Relaxed structures: Fm-3m NiO(100) on P-43n Ag3PO4(110)

3 cells of NiO(100) on 1 of Ag3PO4(110), with [01-1] along [001]; the film is strained by +2.0% and −4.0% in the plane and +0.6% along its normal. The learned potential PET-MAD placed the film on the substrate, for up to three pairs of terminations. DFT then relaxed up to 6 Å on each side of the interface, with the rest of the substrate held and the rest of the film rigid, and the same atoms of each slab alone.

The interface (36 Ag, 54 Ni, 102 O and 12 P atoms), relaxed in r2SCAN+rVV10:
204
Lattice="5.9819 0 0 0 8.4597 0 0 0 57.6" pbc="T T F"
Ag 5.541 6.856 7.276
O 1.556 8.362 7.494
O 4.981 4.511 7.562
Ag 3.026 3.537 7.937
Ag 5.742 1.019 8.053
O 3.6 1.22 8.276
O 0.921 3.062 8.459
O 3.572 7.17 8.504
P 2.695 8.443 8.525
P 5.959 4.258 8.726
O 0.85 5.512 8.982
Ag 3.128 5.499 9.933
O 2.064 0.127 9.963
O 5.114 3.979 10.02
Ag 5.921 7.225 10.053
Ag 1.935 2.198 10.737
Ag 4.878 1.975 10.762
O 2.109 4.237 11.687
O 5.065 8.457 11.705
Ag 2.924 7.513 11.902
Ag 5.949 5.133 11.973
P 0 0 12.972
O 0.893 1.264 12.972
O 3.885 2.966 12.972
P 2.991 4.23 12.972
O 3.885 5.494 12.972
O 0.893 7.196 12.972
Ag 2.991 1.058 14.029
Ag 0 3.172 14.029
O 5.088 0 14.235
O 2.097 4.23 14.235
Ag 1.496 6.345 15.086
Ag 4.486 6.345 15.086
O 2.097 0 15.938
O 5.088 4.23 15.938
Ag 0 1.058 16.144
Ag 2.991 3.172 16.144
P 2.991 0 17.201
O 3.885 1.264 17.201
O 0.893 2.966 17.201
P 0 4.23 17.201
O 0.893 5.494 17.201
O 3.885 7.196 17.201
Ag 2.991 5.287 18.259
Ag 0 7.402 18.259
O 2.097 0 18.465
O 5.088 4.23 18.465
Ag 1.496 2.115 19.316
Ag 4.486 2.115 19.316
O 5.088 0 20.168
O 2.097 4.23 20.168
Ag 0 5.287 20.374
Ag 2.991 7.402 20.374
P 0 0 21.431
O 0.893 1.264 21.431
O 3.885 2.966 21.431
P 2.991 4.23 21.431
O 3.885 5.494 21.431
O 0.893 7.196 21.431
Ag 2.991 1.058 22.489
Ag 0 3.172 22.489
O 5.088 0 22.695
O 2.097 4.23 22.695
Ag 1.496 6.345 23.546
Ag 4.486 6.345 23.546
O 2.097 0 24.397
O 5.088 4.23 24.397
Ag 0 1.058 24.604
Ag 2.991 3.172 24.604
P 2.991 0 25.661
O 3.885 1.264 25.661
O 0.893 2.966 25.661
P 0 4.23 25.661
O 0.893 5.494 25.661
O 3.885 7.196 25.661
Ag 2.939 5.146 26.698
Ag 5.922 7.456 26.78
O 5.087 4.245 26.941
O 2.082 8.446 26.934
Ag 1.91 1.955 27.948
Ag 4.932 2.226 27.895
Ag 3.191 7.303 28.569
O 5.137 0.205 28.741
O 2.131 4 28.695
Ag 0.114 5.359 28.816
O 3.879 5.507 29.745
O 0.893 7.234 29.855
P 3.002 4.25 29.966
P 5.958 0.01 30.064
O 3.949 3.045 30.176
O 0.85 1.268 30.27
Ag 2.979 1.146 31.048
Ag 5.976 3.416 31.062
O 2.045 4.475 31.16
O 4.955 8.242 31.214
Ag 2.608 6.922 31.293
Ni 1.974 5.01 33.331
Ni 5 7.915 33.28
O 0.475 6.459 33.447
O 3.468 6.477 33.403
O 3.434 0.845 33.462
O 0.48 0.872 33.519
Ni 4.947 2.234 33.489
Ni 1.961 2.256 33.485
O 0.444 3.642 33.456
O 3.486 3.633 33.507
Ni 4.957 5.072 33.451
Ni 1.917 7.907 33.516
Ni 0.431 0.835 35.54
Ni 3.44 0.832 35.524
O 1.933 2.249 35.543
O 4.925 2.249 35.546
Ni 0.444 3.665 35.523
Ni 3.431 3.664 35.53
O 1.937 5.074 35.49
O 4.925 5.071 35.517
Ni 0.439 6.475 35.494
Ni 3.435 6.481 35.489
O 1.94 7.887 35.546
O 4.921 7.881 35.495
O 0.427 0.837 37.623
O 3.419 0.837 37.614
Ni 1.924 2.248 37.616
Ni 4.914 2.249 37.618
O 0.428 3.661 37.611
O 3.418 3.661 37.619
Ni 1.923 5.072 37.597
Ni 4.914 5.071 37.608
O 0.428 6.476 37.607
O 3.419 6.476 37.602
Ni 1.924 7.884 37.615
Ni 4.914 7.883 37.597
Ni 0.42 0.838 39.696
Ni 3.411 0.838 39.696
O 1.915 2.248 39.696
O 4.906 2.248 39.696
Ni 0.42 3.658 39.696
Ni 3.411 3.658 39.696
O 1.915 5.068 39.696
O 4.906 5.068 39.696
Ni 0.42 6.478 39.696
Ni 3.411 6.478 39.696
O 1.915 7.888 39.696
O 4.906 7.888 39.696
O 0.415 0.838 41.783
O 3.406 0.838 41.783
Ni 1.91 2.248 41.783
Ni 4.901 2.248 41.783
O 0.415 3.658 41.783
O 3.406 3.658 41.783
Ni 1.91 5.068 41.783
Ni 4.901 5.068 41.783
O 0.415 6.478 41.783
O 3.406 6.478 41.783
Ni 1.91 7.888 41.783
Ni 4.901 7.888 41.783
Ni 0.409 0.838 43.871
Ni 3.4 0.838 43.871
O 1.905 2.248 43.871
O 4.896 2.248 43.871
Ni 0.409 3.658 43.871
Ni 3.4 3.658 43.871
O 1.905 5.068 43.871
O 4.896 5.068 43.871
Ni 0.409 6.478 43.871
Ni 3.4 6.478 43.871
O 1.905 7.888 43.871
O 4.896 7.888 43.871
O 0.409 0.838 45.971
O 3.4 0.838 45.971
Ni 1.904 2.248 45.989
Ni 4.895 2.248 45.989
O 0.409 3.658 45.971
O 3.4 3.658 45.971
Ni 1.904 5.068 45.989
Ni 4.895 5.068 45.989
O 0.409 6.478 45.971
O 3.4 6.478 45.971
Ni 1.904 7.888 45.989
Ni 4.895 7.888 45.989
Ni 0.407 0.838 48.101
Ni 3.398 0.838 48.101
O 1.903 2.248 48.081
O 4.894 2.248 48.082
Ni 0.407 3.658 48.101
Ni 3.398 3.658 48.101
O 1.903 5.068 48.081
O 4.894 5.068 48.082
Ni 0.407 6.478 48.101
Ni 3.398 6.478 48.101
O 1.903 7.888 48.081
O 4.894 7.888 48.082
O 0.407 0.838 50.22
O 3.399 0.838 50.22
Ni 1.903 2.248 50.208
Ni 4.894 2.248 50.209
O 0.407 3.658 50.22
O 3.399 3.658 50.22
Ni 1.903 5.068 50.208
Ni 4.894 5.068 50.209
O 0.407 6.478 50.22
O 3.399 6.478 50.22
Ni 1.903 7.888 50.208
Ni 4.894 7.888 50.209

The strained slab of Fm-3m NiO(100) alone (54 Ni and 54 O atoms), relaxed in r2SCAN+rVV10:
108
Lattice="5.9819 0 0 0 8.4597 0 0 0 30.24" pbc="T T F"
O 0.429 0.837 6.764
O 3.42 0.837 6.763
Ni 1.928 2.247 6.777
Ni 4.919 2.247 6.777
O 0.429 3.657 6.764
O 3.42 3.657 6.764
Ni 1.928 5.067 6.777
Ni 4.919 5.067 6.777
O 0.429 6.477 6.764
O 3.42 6.477 6.764
Ni 1.928 7.887 6.777
Ni 4.919 7.887 6.777
Ni 0.421 0.837 8.828
Ni 3.412 0.837 8.828
O 1.915 2.247 8.842
O 4.906 2.247 8.842
Ni 0.421 3.657 8.828
Ni 3.412 3.657 8.828
O 1.915 5.067 8.842
O 4.906 5.067 8.843
Ni 0.421 6.477 8.828
Ni 3.412 6.477 8.828
O 1.915 7.887 8.842
O 4.906 7.887 8.842
O 0.421 0.837 10.937
O 3.413 0.837 10.937
Ni 1.917 2.247 10.933
Ni 4.908 2.247 10.933
O 0.422 3.657 10.937
O 3.412 3.657 10.937
Ni 1.917 5.067 10.933
Ni 4.908 5.067 10.933
O 0.421 6.477 10.937
O 3.413 6.477 10.937
Ni 1.917 7.887 10.933
Ni 4.908 7.887 10.933
Ni 0.422 0.837 13.033
Ni 3.413 0.837 13.033
O 1.918 2.247 13.033
O 4.909 2.247 13.033
Ni 0.422 3.657 13.033
Ni 3.413 3.657 13.033
O 1.918 5.067 13.033
O 4.909 5.067 13.033
Ni 0.422 6.477 13.033
Ni 3.413 6.477 13.033
O 1.918 7.887 13.033
O 4.909 7.887 13.033
O 0.417 0.837 15.12
O 3.408 0.837 15.12
Ni 1.913 2.247 15.12
Ni 4.903 2.247 15.12
O 0.417 3.657 15.12
O 3.408 3.657 15.12
Ni 1.913 5.067 15.12
Ni 4.903 5.067 15.12
O 0.417 6.477 15.12
O 3.408 6.477 15.12
Ni 1.913 7.887 15.12
Ni 4.903 7.887 15.12
Ni 0.412 0.837 17.208
Ni 3.403 0.837 17.208
O 1.907 2.247 17.208
O 4.898 2.247 17.208
Ni 0.412 3.657 17.208
Ni 3.403 3.657 17.208
O 1.907 5.067 17.208
O 4.898 5.067 17.208
Ni 0.412 6.477 17.208
Ni 3.403 6.477 17.208
O 1.907 7.887 17.208
O 4.898 7.887 17.208
O 0.411 0.837 19.308
O 3.402 0.837 19.308
Ni 1.907 2.247 19.326
Ni 4.897 2.247 19.326
O 0.411 3.657 19.308
O 3.402 3.657 19.308
Ni 1.907 5.067 19.326
Ni 4.897 5.067 19.326
O 0.411 6.477 19.308
O 3.402 6.477 19.308
Ni 1.907 7.887 19.326
Ni 4.897 7.887 19.326
Ni 0.409 0.837 21.438
Ni 3.401 0.837 21.438
O 1.905 2.247 21.418
O 4.896 2.247 21.419
Ni 0.409 3.657 21.438
Ni 3.401 3.657 21.438
O 1.905 5.067 21.418
O 4.896 5.067 21.419
Ni 0.409 6.477 21.438
Ni 3.401 6.477 21.438
O 1.905 7.887 21.418
O 4.896 7.887 21.419
Ni 1.905 2.247 23.545
Ni 4.896 2.247 23.546
Ni 1.905 5.067 23.545
Ni 4.896 5.067 23.546
Ni 1.905 7.887 23.545
Ni 4.896 7.887 23.546
O 0.41 0.837 23.557
O 3.401 0.837 23.557
O 0.41 3.657 23.557
O 3.401 3.657 23.557
O 0.41 6.477 23.557
O 3.401 6.477 23.557
